Relaxed crystal structures

InAlSe3 (P61), relaxed in HSE06+D3:
{"group": "P6_1", "cell": {"a": 6.9, "c": 18.446}, "sites": [["In", "6a", 0.0097, 0.3406, 0], ["Al", "6a", -0.0145, 0.6743, 0.1385], ["Se", "6a", 0.0187, 0.6412, 0.348], ["Se", "6a", 0.024, 0.7286, 0.0093], ["Se", "6a", 0.0513, 0.3721, 0.1535]]}

BaIn2SiSe6 (I422), relaxed in HSE06+D3:
{"group": "I422", "cell": {"a": 7.786, "c": 19.243}, "sites": [["Ba", "4e", 0, 0, 0.1567], ["In", "8f", 0, 0.5, 0.1655], ["Si", "4c", 0, 0.5, 0], ["Se", "16k", 0.1712, 0.3394, 0.072], ["Se", "8j", 0.1828, 0.6828, 0.25]]}

BaIn2SiS6 (P31), relaxed in HSE06+D3:
{"group": "P3_1", "cell": {"a": 9.686, "c": 8.89}, "sites": [["Ba", "3a", 0.6635, 0.6433, 0], ["Si", "3a", 0.081, 0.7954, 0.7628], ["In", "3a", 0.5101, 0.9302, 0.7569], ["In", "3a", 0.3615, 0.2169, 0.7583], ["S", "3a", 0.0737, 0.8249, 0.9989], ["S", "3a", 0.5343, 0.9085, 0.0267], ["S", "3a", 0.3927, 0.2426, 0.0324], ["S", "3a", 0.2894, 0.5258, 0.0419], ["S", "3a", 0.8195, 0.3862, -0.0251], ["S", "3a", 1.0024, 0.1289, -0.032]]}

BaIn2SiSe2S4 (P31), relaxed in HSE06+D3:
{"group": "P3_1", "cell": {"a": 9.829, "c": 8.988}, "sites": [["Ba", "3a", 0.666, 0.6465, 0], ["Si", "3a", 0.0795, 0.7962, 0.7729], ["In", "3a", 0.5067, 0.9267, 0.7574], ["In", "3a", 0.3538, 0.2129, 0.7691], ["S", "3a", 0.0709, 0.8222, 1.007], ["Se", "3a", 0.5258, 0.9003, 0.0381], ["S", "3a", 0.3865, 0.2377, 0.0404], ["S", "3a", 0.2911, 0.522, 0.0567], ["Se", "3a", 0.8138, 0.3816, 0.9729], ["S", "3a", 0.0048, 0.1298, 0.9787]]}

BaIn2SiTeS5 (P31), relaxed in HSE06+D3:
{"group": "P3_1", "cell": {"a": 9.987, "c": 8.925}, "sites": [["Ba", "3a", 0.6491, 0.6482, 0], ["Si", "3a", 0.0876, 0.7993, 0.8029], ["In", "3a", 0.5058, 0.9252, 0.7918], ["In", "3a", 0.3368, 0.2147, 0.7927], ["S", "3a", 0.0798, 0.824, 0.0388], ["S", "3a", 0.5364, 0.8975, 0.061], ["S", "3a", 0.3795, 0.2437, 0.0645], ["S", "3a", 0.2883, 0.5239, 0.0864], ["Te", "3a", 0.8061, 0.3744, 0.9909], ["S", "3a", 0.0103, 0.1312, 1.0053]]}

BaIn2SiSeS5 (P31), relaxed in HSE06+D3:
{"group": "P3_1", "cell": {"a": 9.785, "c": 8.892}, "sites": [["Ba", "3a", 0.6609, 0.6495, 0], ["Si", "3a", 0.0832, 0.7971, 0.7745], ["In", "3a", 0.509, 0.9296, 0.7663], ["In", "3a", 0.3534, 0.2166, 0.7682], ["S", "3a", 0.075, 0.8245, 1.0108], ["S", "3a", 0.5344, 0.9048, 0.0363], ["S", "3a", 0.3875, 0.2421, 0.0417], ["S", "3a", 0.2883, 0.5247, 0.0546], ["Se", "3a", 0.8121, 0.3818, 0.9768], ["S", "3a", 0.0047, 0.1297, 0.978]]}

SrIn2SiSeS5 (P31), relaxed in HSE06+D3:
{"group": "P3_1", "cell": {"a": 9.702, "c": 8.669}, "sites": [["Sr", "3a", 0.6549, 0.6311, 0], ["Si", "3a", 0.0593, 0.783, 0.7826], ["In", "3a", 0.5034, 0.9108, 0.7527], ["In", "3a", 0.3389, 0.2067, 0.7574], ["S", "3a", 0.0379, 0.8216, 1.018], ["S", "3a", 0.5444, 0.8927, 0.033], ["S", "3a", 0.3964, 0.2282, 0.0345], ["S", "3a", 0.3161, 0.5278, 0.1128], ["Se", "3a", 0.8209, 0.3847, 0.9755], ["S", "3a", 0.029, 0.1568, 0.9588]]}

BaIn2SiSe2S4 (Fdd2), relaxed in HSE06+D3:
{"group": "Fdd2", "cell": {"a": 13.228, "b": 23.021, "c": 7.804}, "sites": [["Ba", "8a", 0, 0, 0.5], ["Si", "8a", 0, 0, -0.0134], ["In", "16b", 0.1554, 0.1234, -0.0253], ["S", "16b", 0.0479, 0.066, 0.1585], ["S", "16b", 0.1267, 0.9751, 0.8365], ["Se", "16b", 0.0924, 0.1356, 0.6641]]}

BaIn2SiSe2S4 (P1), relaxed in HSE06+D3:
{"group": "P1", "cell": {"a": 6.446, "b": 6.897, "c": 6.09, "alpha": 110.25, "beta": 93.63, "gamma": 97.36}, "sites": [["Ba", "1a", 0, 0, 0], ["Si", "1a", 0.1282, 0.4481, 0.634], ["In", "1a", 0.5812, 0.1939, 0.5023], ["In", "1a", 0.4418, 0.5732, 0.2061], ["S", "1a", 0.3569, 0.6883, 0.8676], ["S", "1a", 0.8436, 0.4764, 0.7882], ["Se", "1a", 0.7393, 0.8619, 0.444], ["Se", "1a", 0.5336, 0.2043, 0.086], ["S", "1a", 0.0838, 0.5041, 0.3167], ["S", "1a", 0.2059, 0.1444, 0.575]]}
